Relaxed structures from a DFT study of gaseous HfF3Cl; name: chlorotrifluorohafnium

They can include metastable forms and fragments. An ion may have rearranged or come apart. Learned potentials proposed many of the starting structures.

The cation of HfF3Cl (1 Cl, 3 F and 1 Hf atoms, charge +1, doublet), relaxed in ωB97X-D3(BJ):
5
pbc="F F F"
Hf 0.234 0.055 0.068
F 0.957 -1.083 -1.22
F 0.564 1.862 -0.242
F 0.57 -0.467 1.824
Cl -2.325 -0.367 -0.43

The anion of HfF3Cl (1 Cl, 3 F and 1 Hf atoms, charge -1, doublet), relaxed in ωB97X-D3(BJ):
5
pbc="F F F"
Hf 0.099 -0.044 -0.008
F 1.924 -0.772 -0.057
F 0.67 1.79 -0.446
F -0.51 -1.281 1.399
Cl -2.183 0.306 -0.887
